Relaxed point defects in SbAs3Se6 (P21/m)

Each is one defect in a periodic cell, named by the atoms that it adds and removes. Nearby atoms may have rearranged, and its site needn't be the most stable one. Unless it was free, the lattice is the bulk crystal's, which may come from another functional.

One Se vacancy (As18Sb6Se35, charge +2), loosely relaxed in r2SCAN+rVV10:
59
Lattice="0 -11.426 0 -11.6417 0 0.0187 3.5917 0 -11.5815" pbc="T T T"
Se -6.287 -6.622 -11.558
Se 2.052 -8.569 -11.505
Se 2.029 -4.759 -11.508
Se 2.046 -0.953 -11.516
As -0.806 -4.751 -11.134
As -0.772 -8.482 -11.04
As -0.769 -1.027 -11.046
Se -3.257 -8.549 -10.468
Se -3.258 -0.953 -10.464
Se -3.269 -4.74 -10.434
As 2.123 -6.67 -9.864
As 2.126 -2.856 -9.872
As 2.057 -10.477 -9.848
Se -0.267 -10.463 -9.194
Se -0.235 -6.755 -9.207
Se -0.235 -2.756 -9.219
Se -6.373 -10.511 -8.076
Se -6.141 -6.86 -8.087
Se -6.155 -2.765 -8.088
Se -9.093 -4.798 -7.336
As -4.785 -0.924 -7.264
As -4.79 -8.696 -7.229
Se -9.269 -8.619 -7.169
As -4.391 -4.77 -7.166
Se -9.259 -0.987 -7.19
Se -2.584 -6.704 -6.514
Se -2.618 -2.855 -6.528
Sb -7.815 -6.712 -5.942
Sb -7.833 -2.906 -5.933
Sb -7.884 -10.516 -5.817
Sb -0.123 -8.613 -5.575
Sb -0.409 -4.759 -5.59
Sb -0.075 -0.874 -5.591
Se -5.586 -8.597 -4.972
Se -5.447 -4.777 -5.023
Se -5.556 -0.96 -4.995
As -3.486 -6.69 -4.254
Se 1.022 -6.667 -4.282
As -3.505 -2.784 -4.262
Se 1.01 -2.826 -4.268
Se 1.166 -10.449 -4.162
As -3.539 -10.452 -3.804
Se -1.917 -8.616 -3.374
Se -1.939 -4.775 -3.425
Se -1.921 -0.925 -3.417
Se -7.909 -4.748 -2.551
Se -7.901 -8.514 -2.532
Se -7.899 -0.958 -2.548
As -10.129 -8.505 -1.622
As -10.121 -4.738 -1.635
As -10.125 -0.962 -1.638
Se -4.561 -10.446 -1.544
Se -4.704 -6.6 -1.311
Se -4.693 -2.887 -1.304
As -7.228 -10.456 -0.773
As -7.204 -6.631 -0.661
As -7.203 -2.855 -0.65
Se -9.729 -10.45 -0.015
Se -9.872 -2.848 0.012

One Se vacancy (As18Sb6Se35), loosely relaxed in r2SCAN+rVV10:
59
Lattice="0 -11.426 0 -11.6417 0 0.0187 3.5917 0 -11.5815" pbc="T T T"
Se 1.916 -8.565 -11.576
Se 1.931 -4.771 -11.561
As -0.848 -8.587 -10.967
As -0.836 -4.757 -10.969
As -0.827 -0.948 -10.979
Se -3.304 -8.584 -10.296
Se -3.29 -4.76 -10.319
Se -3.315 -0.97 -10.32
As 2.084 -2.848 -9.955
As 2.061 -10.473 -9.949
As 2.072 -6.675 -9.913
Se -0.196 -10.457 -9.093
Se -0.208 -6.661 -9.111
Se -0.175 -2.865 -9.104
Se -6.079 -6.639 -8.182
Se -6.14 -2.842 -8.13
Se -6.128 -10.496 -8.008
Se -9.2 -4.761 -7.368
Se -9.164 -8.606 -7.319
As -4.59 -4.863 -7.289
Se -9.16 -0.956 -7.3
As -4.719 -1.01 -7.262
As -4.358 -8.991 -6.858
Se -2.534 -6.709 -6.481
Se -2.438 -2.824 -6.524
Sb -7.748 -6.65 -6.151
Sb -7.874 -2.903 -6.001
Sb -7.896 -10.492 -5.915
Sb -0.317 -4.754 -5.649
Sb -0.202 -0.89 -5.601
Sb -0.197 -8.58 -5.506
Se -5.443 -4.748 -5.051
Se -5.516 -0.966 -4.994
Se -5.556 -8.521 -4.872
As -3.728 -10.327 -4.503
Se 1.085 -2.809 -4.351
Se 1.135 -6.67 -4.325
As -3.362 -2.752 -4.311
Se 1.199 -10.457 -4.198
As -3.373 -6.584 -4.224
Se -1.93 -0.786 -3.58
Se -1.964 -8.644 -3.488
Se -1.811 -4.734 -3.425
Se -7.841 -4.773 -2.453
Se -7.849 -8.562 -2.414
Se -7.855 -0.957 -2.436
As -10.139 -8.561 -1.654
As -10.122 -4.762 -1.657
As -10.144 -0.937 -1.661
Se -4.76 -10.482 -1.203
Se -4.759 -6.659 -1.221
Se -4.753 -2.83 -1.219
As -7.219 -6.667 -0.565
As -7.223 -2.846 -0.568
As -7.222 -10.464 -0.538
Se -10.005 -10.471 -0.003
Se -9.993 -6.649 -0.008
Se -9.991 -2.864 -0.013
Se -1.705 -0.947 -0.038

One Se vacancy (As18Sb6Se35, charge +1, atomic moments summing to 0.6 μB), relaxed in r2SCAN+rVV10:
59
Lattice="0 -11.426 0 -11.6417 0 0.0187 3.5917 0 -11.5815" pbc="T T T"
Se -6.379 -6.634 -11.551
Se 1.936 -4.77 -11.556
Se -6.383 -2.855 -11.56
As -0.844 -8.571 -10.999
As -0.839 -4.751 -10.972
As -0.838 -0.933 -10.999
Se -3.319 -8.567 -10.34
Se -3.29 -4.749 -10.326
Se -3.32 -0.949 -10.334
As 2.053 -10.475 -9.943
As 2.068 -6.673 -9.919
As 2.074 -2.852 -9.94
Se -0.207 -10.465 -9.108
Se -0.209 -6.652 -9.119
Se -0.192 -2.878 -9.117
Se -6.292 -10.503 -8.074
Se -6.102 -6.846 -8.073
Se -6.093 -2.756 -8.084
Se -9.058 -4.8 -7.358
As -4.712 -8.679 -7.207
Se -9.21 -8.616 -7.216
As -4.396 -4.769 -7.179
Se -9.184 -0.994 -7.241
As -4.708 -0.914 -7.239
Se -2.565 -6.698 -6.519
Se -2.597 -2.867 -6.54
Sb -7.804 -6.706 -5.966
Sb -7.8 -2.912 -5.964
Sb -7.87 -10.516 -5.868
Sb -0.132 -8.6 -5.585
Sb -0.319 -4.76 -5.631
Sb -0.072 -0.891 -5.625
Se -5.409 -4.769 -5.004
Se -5.474 -0.937 -4.957
Se -5.494 -8.614 -4.941
As -3.308 -10.464 -4.643
As -3.439 -6.677 -4.259
Se 1.098 -6.664 -4.315
As -3.46 -2.805 -4.277
Se 1.093 -2.834 -4.315
Se 1.199 -10.459 -4.207
Se -1.923 -0.84 -3.562
Se -1.943 -8.711 -3.506
Se -1.854 -4.771 -3.451
Se -7.864 -4.751 -2.453
Se -7.876 -8.543 -2.428
Se -7.879 -0.952 -2.445
As -10.148 -8.539 -1.61
As -10.129 -4.745 -1.625
As -10.148 -0.943 -1.621
Se -4.764 -10.47 -1.224
Se -4.753 -6.665 -1.239
Se -4.753 -2.831 -1.232
As -7.229 -10.466 -0.56
As -7.215 -6.661 -0.58
As -7.218 -2.835 -0.574
Se -9.994 -10.456 0.015
Se -1.693 -8.576 -0.002
Se -1.701 -0.944 -0.019

Sb in place of one Se atom (As18Sb7Se35, charge -1), loosely relaxed in r2SCAN+rVV10:
60
Lattice="0 -11.426 0 -11.6417 0 0.0187 3.5917 0 -11.5815" pbc="T T T"
Se 1.96 -4.786 -11.568
Se 1.952 -8.602 -11.509
Se 1.948 -0.951 -11.524
As -0.817 -4.765 -11.135
As -0.834 -8.638 -10.821
As -0.814 -0.891 -10.818
Se -3.274 -4.766 -10.42
Se -3.305 -8.557 -10.335
Se -3.303 -0.991 -10.347
As 2.217 -10.497 -9.871
As 2.085 -6.689 -9.906
As 2.084 -2.875 -9.923
Se -0.203 -6.652 -9.124
Se -0.194 -2.904 -9.12
Sb -0.307 -10.49 -8.895
Se -6.171 -10.482 -8.111
Se -6.176 -6.676 -8.13
Se -6.178 -2.861 -8.122
Se -9.193 -8.603 -7.298
As -4.601 -8.588 -7.256
Se -9.191 -4.796 -7.299
As -4.588 -4.776 -7.294
Se -9.194 -1 -7.303
As -4.603 -0.97 -7.258
Se -2.605 -10.47 -6.457
Se -2.592 -6.66 -6.541
Se -2.585 -2.855 -6.55
Sb -7.851 -10.52 -5.996
Sb -7.826 -6.702 -6.003
Sb -7.843 -2.908 -5.989
Sb -0.264 -8.522 -5.565
Sb -0.232 -4.72 -5.57
Sb -0.261 -0.901 -5.614
Se -5.489 -8.558 -5.021
Se -5.451 -4.755 -5.046
Se -5.482 -0.956 -5.017
Se 1.11 -10.441 -4.305
As -3.478 -6.638 -4.288
Se 1.126 -6.629 -4.276
As -3.467 -2.834 -4.291
Se 1.123 -2.815 -4.289
As -3.477 -10.459 -4.195
Se -1.89 -8.563 -3.413
Se -1.89 -4.749 -3.446
Se -1.886 -0.935 -3.435
Se -7.829 -8.595 -2.491
Se -7.877 -4.768 -2.524
Se -7.816 -0.922 -2.486
As -10.101 -8.564 -1.674
As -10.134 -4.75 -1.693
As -10.096 -0.94 -1.681
Se -4.751 -6.63 -1.32
Se -4.737 -2.914 -1.332
Se -4.718 -10.482 -1.162
As -7.163 -6.653 -0.668
As -7.147 -2.865 -0.659
As -7.172 -10.476 -0.585
Se -9.952 -2.847 -0.051
Se -9.962 -10.473 -0.034
Se -9.959 -6.657 -0.046

Sb in place of one Se atom (As18Sb7Se35, charge +1), loosely relaxed in r2SCAN+rVV10:
60
Lattice="0 -11.426 0 -11.6417 0 0.0187 3.5917 0 -11.5815" pbc="T T T"
Se 1.819 -1.021 -11.555
Se 1.807 -8.619 -11.535
Se 1.822 -4.849 -11.516
As -0.895 -8.593 -10.914
As -0.87 -4.838 -10.895
As -0.865 -1.01 -10.923
Se -3.37 -1.001 -10.259
Se -3.398 -8.626 -10.241
Se -3.377 -4.838 -10.229
As 2.06 -10.535 -9.929
As 2.039 -2.928 -9.881
As 2.028 -6.729 -9.838
Se -0.16 -10.542 -8.987
Se -0.248 -6.714 -9.034
Se -0.226 -2.93 -9.044
Se -6.182 -2.814 -8.178
Se -6.236 -10.393 -8.142
Se -6.22 -6.535 -8.108
Se -9.25 -4.773 -7.395
As -4.58 -4.761 -7.357
Se -8.975 -0.972 -7.424
As -4.601 -8.555 -7.25
As -4.585 -0.947 -7.296
Se -9.21 -8.592 -7.208
Se -2.713 -6.633 -6.592
Se -2.66 -2.784 -6.608
Se -2.666 -10.388 -6.541
Sb 0.288 -1.006 -6.263
Sb -7.896 -6.654 -6.011
Sb -7.728 -2.884 -6.016
Sb -7.489 -10.432 -5.857
Sb -0.104 -8.461 -5.789
Sb -0.041 -4.727 -5.798
Se -5.622 -0.932 -5.082
Se -5.67 -8.503 -5.043
Se -5.385 -4.603 -4.982
Se 1.103 -2.809 -4.454
As -3.519 -3.013 -4.41
As -3.364 -6.58 -4.288
Se 1.119 -6.594 -4.325
As -3.168 -10.314 -4.196
Sb 0.913 -10.593 -4.128
Se -1.815 -8.353 -3.504
Se -1.894 -4.726 -3.53
Se -1.392 -0.322 -3.407
Se -7.846 -8.613 -2.405
Se -7.817 -4.807 -2.396
Se -7.792 -1.029 -2.363
As -10.135 -8.655 -1.688
As -10.132 -4.793 -1.68
As -10.097 -1.024 -1.652
Se -4.803 -10.52 -1.118
Se -4.812 -6.73 -1.114
Se -4.792 -2.896 -1.135
As -7.256 -10.523 -0.47
As -7.318 -6.706 -0.48
As -7.257 -2.911 -0.494
Se -10.084 -10.538 -0.032
Se -10.096 -6.677 -0.042
Se -10.055 -2.939 -0.004

Sb in place of one Se atom (As18Sb7Se35, atomic moments summing to 0.6 μB), relaxed in r2SCAN+rVV10:
60
Lattice="0 -11.426 0 -11.6417 0 0.0187 3.5917 0 -11.5815" pbc="T T T"
Se 1.995 -8.592 -11.53
Se 1.931 -4.779 -11.52
Se 1.965 -0.983 -11.539
As -0.83 -4.792 -11.025
As -0.844 -0.941 -10.984
As -0.822 -8.647 -10.924
Se -3.278 -8.547 -10.369
Se -3.315 -4.753 -10.374
Se -3.297 -0.961 -10.363
As 2.266 -10.514 -9.915
As 2.087 -6.711 -9.886
As 2.082 -2.87 -9.876
Se -0.218 -6.729 -9.12
Se -0.207 -2.836 -9.107
Sb -0.269 -10.511 -8.968
Se -6.164 -10.494 -8.119
Se -6.175 -6.68 -8.147
Se -6.182 -2.87 -8.123
Se -9.204 -8.622 -7.318
As -4.599 -8.592 -7.27
Se -9.206 -4.802 -7.306
As -4.6 -4.781 -7.282
Se -9.192 -0.999 -7.289
As -4.611 -0.981 -7.265
Se -2.587 -10.479 -6.491
Se -2.584 -6.667 -6.529
Se -2.582 -2.869 -6.524
Sb -7.837 -10.516 -6.004
Sb -7.833 -6.71 -6.031
Sb -7.844 -2.916 -5.992
Sb -0.252 -0.908 -5.575
Sb -0.273 -8.532 -5.526
Sb -0.235 -4.724 -5.55
Se -5.485 -8.565 -5.037
Se -5.474 -4.771 -5.04
Se -5.489 -0.959 -5.029
Se 1.126 -10.443 -4.274
As -3.481 -6.636 -4.289
Se 1.137 -6.632 -4.262
As -3.457 -2.84 -4.28
Se 1.128 -2.818 -4.264
As -3.479 -10.462 -4.238
Se -1.907 -8.572 -3.403
Se -1.89 -4.757 -3.427
Se -1.896 -0.937 -3.425
Se -7.807 -8.552 -2.487
Se -7.853 -4.722 -2.505
Se -7.833 -0.921 -2.485
As -10.098 -8.539 -1.682
As -10.125 -4.733 -1.696
As -10.111 -0.917 -1.683
Se -4.728 -6.547 -1.288
Se -4.729 -10.505 -1.236
Se -4.715 -2.894 -1.23
As -7.206 -10.465 -0.622
As -7.183 -6.639 -0.636
As -7.226 -2.866 -0.612
Se -9.94 -10.446 -0.037
Se -9.944 -6.646 -0.049
Se -9.943 -2.84 -0.04

Se in place of one As atom (As17Sb6Se37, charge -1), loosely relaxed in r2SCAN+rVV10:
60
Lattice="0 -11.426 0 -11.6417 0 0.0187 3.5917 0 -11.5815" pbc="T T T"
Se -6.287 -6.66 -11.523
Se -6.291 -2.82 -11.522
Se 2.07 -4.739 -11.327
As -0.723 -8.491 -11.151
As -0.85 -4.744 -11.068
As -0.742 -1.009 -11.148
Se 2.121 -10.487 -10.831
Se -3.189 -8.575 -10.413
Se -3.277 -4.745 -10.381
Se -3.191 -0.917 -10.407
As 2.088 -6.627 -9.786
As 2.08 -2.899 -9.753
Se 0.114 -10.46 -9.478
Se -0.304 -6.718 -9.188
Se -0.319 -2.802 -9.179
Se -6.211 -10.504 -8.019
Se -6.231 -6.655 -8.025
Se -6.239 -2.927 -8.02
Se -9.183 -8.646 -7.21
As -4.636 -8.628 -7.25
As -4.655 -4.801 -7.218
Se -9.18 -0.981 -7.204
As -4.65 -0.993 -7.24
Se -9.252 -4.812 -7.144
Se -2.572 -10.497 -6.6
Se -2.515 -6.681 -6.473
Se -2.522 -2.863 -6.468
Sb -7.925 -6.737 -5.879
Sb -7.934 -2.892 -5.862
Sb -7.921 -10.524 -5.839
Sb -0.255 -8.542 -5.497
Sb -0.324 -4.736 -5.477
Sb -0.242 -0.929 -5.491
Se -5.442 -8.578 -4.994
Se -5.45 -0.977 -4.982
Se -5.399 -4.778 -4.936
As -3.443 -10.474 -4.323
As -3.47 -6.669 -4.251
Se 1.151 -10.447 -4.184
Se 1.093 -6.647 -4.188
As -3.466 -2.849 -4.246
Se 1.094 -2.829 -4.182
Se -1.89 -8.641 -3.391
Se -1.888 -0.899 -3.392
Se -1.908 -4.771 -3.332
Se -7.892 -8.522 -2.483
Se -7.932 -4.737 -2.466
Se -7.895 -0.954 -2.488
As -10.155 -8.522 -1.623
As -10.155 -4.732 -1.553
As -10.149 -0.937 -1.631
Se -4.77 -10.463 -1.431
Se -4.773 -6.572 -1.359
Se -4.777 -2.914 -1.349
As -7.137 -10.451 -0.651
As -7.204 -6.657 -0.637
As -7.219 -2.831 -0.631
Se -1.592 -7.994 -0.118
Se -1.583 -1.494 -0.077
Se -9.963 -10.454 -0.008

Se in place of one As atom (As17Sb6Se37, atomic moments summing to 0.7 μB), loosely relaxed in r2SCAN+rVV10:
60
Lattice="0 -11.426 0 -11.6417 0 0.0187 3.5917 0 -11.5815" pbc="T T T"
Se -6.322 -6.656 -11.561
Se 2.031 -4.75 -11.39
As -0.77 -8.475 -11.109
As -0.779 -1.024 -11.107
As -0.859 -4.748 -10.997
Se 2.085 -10.484 -10.519
Se -3.22 -8.563 -10.388
Se -3.293 -4.742 -10.354
Se -3.215 -0.927 -10.387
As 2.074 -6.622 -9.802
As 2.074 -2.907 -9.78
Se 0.069 -10.467 -9.32
Se -0.288 -6.688 -9.151
Se -0.294 -2.83 -9.149
Se -6.198 -10.505 -8.074
Se -6.222 -6.648 -8.06
Se -6.229 -2.929 -8.056
As -4.634 -8.628 -7.261
As -4.636 -0.994 -7.258
Se -9.18 -8.628 -7.25
Se -9.264 -4.811 -7.187
As -4.662 -4.797 -7.248
Se -9.175 -0.991 -7.246
Se -2.578 -10.496 -6.604
Se -2.514 -6.689 -6.481
Se -2.521 -2.858 -6.481
Sb -7.883 -10.519 -5.908
Sb -7.909 -6.73 -5.922
Sb -7.924 -2.895 -5.907
Sb -0.249 -8.542 -5.501
Sb -0.316 -4.737 -5.487
Sb -0.237 -0.928 -5.493
Se -5.453 -8.57 -5.014
Se -5.4 -4.775 -4.965
Se -5.456 -0.98 -5.01
As -3.442 -10.478 -4.334
As -3.466 -6.665 -4.271
As -3.466 -2.861 -4.269
Se 1.174 -10.446 -4.206
Se 1.11 -6.646 -4.202
Se 1.111 -2.829 -4.195
Se -1.889 -8.639 -3.406
Se -1.888 -0.899 -3.406
Se -1.903 -4.768 -3.347
Se -7.858 -8.526 -2.473
Se -7.866 -4.737 -2.463
Se -7.856 -0.945 -2.476
As -10.138 -8.534 -1.659
As -10.131 -0.922 -1.669
As -10.124 -4.729 -1.609
Se -4.736 -10.459 -1.367
Se -4.757 -6.621 -1.29
Se -4.75 -2.872 -1.29
As -7.149 -10.454 -0.642
As -7.234 -6.66 -0.606
As -7.234 -2.836 -0.61
Se -1.633 -8.103 -0.103
Se -1.61 -1.396 -0.068
Se -9.962 -10.454 -0.024
Se -9.905 -2.823 0.017

Se in place of one As atom (As47Sb16Se97, charge +1), relaxed in r2SCAN+rVV10:
160
Lattice="0 15.2346 0 -8.0501 7.6173 -11.5628 -15.2334 7.6173 11.6001" pbc="T T T"
As -9.576 8.578 -9.817
As -9.583 12.388 -9.813
As -9.581 16.196 -9.821
As -9.583 20.002 -9.814
Se -6.179 8.578 -8.128
Se -6.18 12.39 -8.128
Se -6.177 16.195 -8.125
Se -6.18 20 -8.129
Se -9.196 10.477 -7.278
Se -9.197 14.287 -7.278
Se -9.198 18.09 -7.276
Se -9.196 21.902 -7.281
Se -14.227 12.375 -6.493
Se -14.225 16.185 -6.492
Se -14.227 19.995 -6.495
Se -14.232 23.803 -6.499
Sb -7.823 8.574 -6
Sb -7.827 12.385 -6.001
Sb -7.821 16.191 -5.999
Sb -7.828 20 -6.002
Sb -11.87 10.465 -5.53
Sb -11.874 14.275 -5.53
Sb -11.871 18.082 -5.525
Sb -11.873 21.894 -5.535
Se -5.47 6.664 -5.04
Se -5.47 10.471 -5.039
Se -5.468 14.28 -5.036
Se -5.47 18.09 -5.036
As -3.481 4.752 -4.263
As -3.465 8.564 -4.276
As -15.091 12.369 -4.255
As -3.48 12.372 -4.265
As -15.108 16.181 -4.257
As -3.48 16.179 -4.262
As -15.092 19.99 -4.258
Se -10.505 19.994 -4.25
As -15.102 23.797 -4.261
Se -10.506 8.563 -4.25
Se -10.505 12.373 -4.249
Se -10.506 16.18 -4.247
Se -13.522 10.458 -3.404
Se -13.524 14.269 -3.4
Se -13.525 18.085 -3.4
Se -13.522 21.894 -3.407
Se -7.826 6.658 -2.474
Se -7.825 10.47 -2.473
Se -19.481 14.277 -2.467
Se -7.818 14.274 -2.474
Se -19.483 18.077 -2.465
Se -7.817 18.087 -2.473
Se -19.465 21.884 -2.465
Se -19.464 25.703 -2.466
As -10.114 10.461 -1.714
As -10.107 14.274 -1.722
As -10.107 18.076 -1.722
As -10.115 21.888 -1.713
Se -4.748 4.765 -1.207
Se -4.739 8.573 -1.215
Se -16.383 12.407 -1.189
Se -4.748 12.383 -1.208
Se -16.391 16.185 -1.21
Se -4.749 16.191 -1.206
Se -16.383 19.965 -1.187
Se -16.388 23.805 -1.2
As -7.21 8.561 -0.598
As -7.211 12.368 -0.59
As -18.881 16.176 -0.615
As -7.213 16.178 -0.591
As -18.899 19.997 -0.585
As -7.211 19.99 -0.589
As -18.865 23.792 -0.588
As -18.898 27.588 -0.589
Se -9.989 8.552 -0.071
Se -10.004 12.364 -0.08
Se -21.627 16.164 -0.056
Se -10.008 16.17 -0.078
Se -21.623 19.978 -0.06
Se -10.004 19.974 -0.078
Se -21.631 23.784 -0.064
Se -21.62 27.586 -0.061
Se -1.647 2.873 0.106
Se -1.65 6.675 0.104
Se -13.293 10.467 0.145
Se -1.648 10.491 0.103
Se -13.302 14.213 0.123
Se -1.647 14.294 0.107
Se -13.3 18.189 0.119
Se -13.293 21.93 0.143
As -4.435 2.861 0.631
As -4.433 6.671 0.627
As -4.433 10.478 0.625
As -16.135 14.231 0.588
As -4.434 14.287 0.631
As -16.128 18.146 0.592
As -16.093 10.455 0.656
As -16.091 21.923 0.655
Se -6.902 6.661 1.243
Se -6.901 10.464 1.243
Se -18.564 14.262 1.242
Se -6.9 14.275 1.246
Se -18.56 18.09 1.244
Se -6.9 18.083 1.245
Se -18.56 25.693 1.249
Se -18.56 21.895 1.25
Se -13.314 16.185 1.676
As -13.184 8.574 1.79
As -13.197 12.319 1.814
As -13.194 20.058 1.807
Se -3.822 4.765 2.508
Se -3.817 8.572 2.507
Se -15.494 12.356 2.53
Se -3.822 12.379 2.507
Se -3.814 16.189 2.508
Se -15.494 20.016 2.524
Se -15.499 23.804 2.519
Se -15.451 16.186 2.575
Se -9.752 8.576 3.43
Se -9.752 12.378 3.427
Se -9.752 16.194 3.42
Se -9.752 20.01 3.427
As -8.17 6.67 4.296
Se -12.785 10.468 4.3
As -8.171 10.476 4.296
As -19.835 14.283 4.321
Se -12.772 14.275 4.287
As -8.174 14.285 4.292
As -19.835 18.099 4.322
Se -12.775 18.096 4.287
As -8.176 18.094 4.293
As -19.83 21.904 4.326
Se -12.784 21.904 4.298
As -19.832 25.713 4.326
Se -17.824 12.377 5.104
Se -17.82 16.185 5.081
Se -17.823 19.992 5.103
Se -17.824 23.802 5.104
Sb -11.384 12.383 5.547
Sb -11.379 16.189 5.54
Sb -11.386 19.992 5.546
Sb -11.373 8.569 5.556
Sb -15.499 10.468 6.084
Sb -15.491 14.271 6.091
Sb -15.487 18.086 6.09
Sb -15.5 21.891 6.083
Se -9.059 6.666 6.531
Se -9.058 10.47 6.532
Se -9.066 14.28 6.524
Se -9.067 18.091 6.526
Se -14.101 8.563 7.338
Se -14.093 12.369 7.338
Se -14.087 16.179 7.337
Se -14.092 19.993 7.336
Se -17.133 10.463 8.202
Se -17.13 14.273 8.203
Se -17.127 18.078 8.202
Se -17.133 21.887 8.202
As -13.724 10.454 9.859
As -13.714 14.272 9.853
As -13.713 18.072 9.853
As -13.721 21.889 9.859

One interstitial Se atom (As18Sb6Se37, charge -2), relaxed in r2SCAN+rVV10:
61
Lattice="0 -11.426 0 -11.6417 0 0.0187 3.5917 0 -11.5815" pbc="T T T"
Se 1.718 -8.543 -11.573
Se 1.742 -4.768 -11.534
As -0.883 -8.602 -10.856
As -0.907 -4.708 -10.837
As -1.001 -0.943 -10.774
Se -6.745 -0.978 -10.374
Se -3.398 -8.496 -10.201
Se -3.393 -4.814 -10.194
Se -3.408 -0.936 -10.079
As 2.091 -10.544 -10.028
As 2.071 -2.818 -9.97
As 2.015 -6.67 -9.881
Se -0.101 -10.493 -8.985
Se -0.184 -6.678 -8.956
Se -0.157 -2.845 -8.982
Se -6.117 -6.675 -8.24
Se -6.108 -10.374 -8.129
Se -6.105 -2.995 -8.135
Se -9.078 -8.633 -7.398
Se -9.107 -4.765 -7.393
As -4.534 -8.58 -7.27
As -4.522 -4.782 -7.259
Se -8.95 -0.983 -7.337
As -4.519 -0.971 -7.254
Se -2.669 -10.528 -6.571
Se -2.659 -2.838 -6.558
Se -2.491 -6.663 -6.513
Sb -7.668 -6.69 -6.112
Sb 0.088 -8.595 -5.994
Sb 0.244 -0.917 -5.964
Sb -7.568 -10.472 -5.923
Sb 0.064 -4.668 -5.917
Sb -7.564 -2.93 -5.929
Se -5.482 -8.532 -5.036
Se -5.478 -4.817 -5.03
Se -5.607 -0.978 -5.004
Se 1.087 -6.643 -4.522
Se 1.198 -10.451 -4.436
Se 1.205 -2.785 -4.413
As -3.207 -6.639 -4.265
As -3.243 -10.46 -4.241
As -3.233 -2.8 -4.225
Se -1.687 -8.634 -3.587
Se -1.687 -4.68 -3.553
Se -1.691 -0.931 -3.583
Se -7.529 -8.613 -2.381
Se -7.498 -4.681 -2.385
As -9.941 -4.857 -2.176
As -9.974 -8.474 -2.138
Se -8.108 -0.938 -2.141
As -10.441 -0.939 -1.166
Se -4.891 -10.497 -1.037
Se -4.776 -6.669 -1.042
Se -4.894 -2.825 -1.029
Se -10.188 -6.648 -0.576
As -7.427 -10.416 -0.429
As -7.215 -6.673 -0.432
As -7.431 -2.898 -0.447
Se -10.205 -9.905 -0.263
Se -10.217 -3.405 -0.322
Se -1.955 -0.978 -0.069

One interstitial Se atom (As18Sb6Se37), loosely relaxed in r2SCAN+rVV10:
61
Lattice="0 -11.426 0 -11.6417 0 0.0187 3.5917 0 -11.5815" pbc="T T T"
Se 1.836 -8.551 -11.552
Se 1.969 -4.731 -11.572
Se -6.134 -3.89 -11.016
Se -6.851 -1.641 -10.961
As -0.866 -8.585 -10.919
As -0.773 -4.762 -10.917
As -0.898 -0.958 -10.866
Se -3.335 -8.581 -10.295
Se -3.453 -0.961 -10.256
Se -3.158 -4.796 -10.241
As 2.05 -2.796 -9.962
As 2.012 -10.457 -9.916
As 2.101 -6.649 -9.926
Se -0.174 -6.635 -9.092
Se -0.217 -2.913 -9.075
Se -0.213 -10.434 -9.016
Se -6.165 -10.44 -8.185
Se -6.155 -6.613 -8.199
Se -6.178 -2.806 -8.002
Se -9.167 -8.561 -7.373
Se -9.173 -4.734 -7.351
As -4.582 -8.527 -7.317
As -4.59 -4.733 -7.27
Se -9.18 -0.971 -7.339
As -4.617 -0.892 -7.264
Se -2.606 -10.404 -6.55
Se -2.605 -6.626 -6.571
Se -2.591 -2.805 -6.556
Sb -7.807 -10.468 -6.069
Sb -7.792 -6.663 -6.073
Sb -7.899 -2.865 -5.941
Sb -0.233 -4.656 -5.652
Sb -0.214 -0.864 -5.673
Sb -0.219 -8.466 -5.636
Se -5.494 -8.516 -5.09
Se -5.476 -4.716 -5.037
Se -5.477 -0.88 -4.999
Se 1.163 -10.388 -4.401
Se 1.174 -6.551 -4.389
As -3.462 -10.406 -4.311
As -3.438 -6.596 -4.317
As -3.452 -2.773 -4.317
Se 1.096 -2.765 -4.336
Se -1.838 -8.495 -3.485
Se -1.861 -4.714 -3.499
Se -1.865 -0.878 -3.516
Se -7.676 -8.546 -2.479
Se -7.797 -4.783 -2.44
Se -7.976 -0.986 -2.346
As -10.064 -8.506 -1.993
As -10.099 -4.829 -1.671
As -10.274 -0.734 -1.66
Se -4.745 -6.712 -1.208
Se -4.81 -10.527 -1.125
Se -4.788 -2.804 -1.138
As -7.166 -6.753 -0.622
As -7.271 -10.547 -0.486
As -7.218 -2.969 -0.429
Se -10.133 -10.181 -0.209
Se -10.098 -6.819 -0.234
Se -1.973 -0.892 -0.013

One interstitial Se atom (As18Sb6Se37, charge +2), loosely relaxed in r2SCAN+rVV10:
61
Lattice="0 -11.426 0 -11.6417 0 0.0187 3.5917 0 -11.5815" pbc="T T T"
Se 2.002 -8.572 -11.568
Se 2.015 -4.764 -11.555
Se 1.976 -0.974 -11.551
As -0.773 -8.57 -11.086
As -0.778 -4.763 -11.075
As -0.8 -0.956 -11.049
Se -3.254 -8.556 -10.463
Se -3.253 -4.772 -10.472
Se -3.251 -0.952 -10.43
As 2.073 -10.489 -9.917
As 2.097 -6.674 -9.929
As 2.058 -2.869 -9.902
Se -6.704 -0.958 -9.42
Se -0.236 -10.469 -9.192
Se -0.209 -6.665 -9.197
Se -0.265 -2.883 -9.198
Se -6.128 -6.641 -8.159
Se -6.197 -10.595 -7.929
Se -6.248 -2.772 -7.929
As -4.439 -8.409 -7.283
As -4.454 -4.864 -7.286
Se -9.168 -8.613 -7.242
Se -9.206 -4.788 -7.207
Se 2.206 -0.994 -7.233
As -4.394 -0.941 -7.064
Se -2.688 -6.672 -6.637
Se -2.59 -10.444 -6.524
Se -2.562 -2.885 -6.5
Sb -7.697 -6.69 -5.955
Sb -8.105 -10.579 -5.84
Sb -8.123 -2.837 -5.817
Sb -0.062 -8.472 -5.603
Sb -0.387 -0.905 -5.591
Sb -0.142 -4.777 -5.543
Se -5.504 -8.626 -5.154
Se -5.497 -4.694 -5.143
Se -5.31 -0.944 -4.856
As -3.473 -10.44 -4.229
Se 1.022 -10.427 -4.231
As -3.417 -6.669 -4.216
Se 1.273 -6.633 -4.234
As -3.496 -2.836 -4.233
Se 0.991 -2.82 -4.223
Se -1.846 -8.473 -3.497
Se -1.885 -4.883 -3.441
Se -1.931 -0.935 -3.39
Se -7.832 -8.574 -2.566
Se -7.819 -4.74 -2.575
Se -7.881 -0.936 -2.531
As -10.09 -8.513 -1.733
As -10.078 -4.785 -1.73
As -10.101 -0.938 -1.614
Se -4.663 -6.677 -1.351
Se -4.685 -10.472 -1.317
Se -4.679 -2.845 -1.322
As -7.158 -10.475 -0.661
As -7.148 -6.68 -0.715
As -7.145 -2.858 -0.677
Se -9.882 -6.651 -0.081
Se -9.884 -10.416 -0.028
Se -9.874 -2.908 -0.041
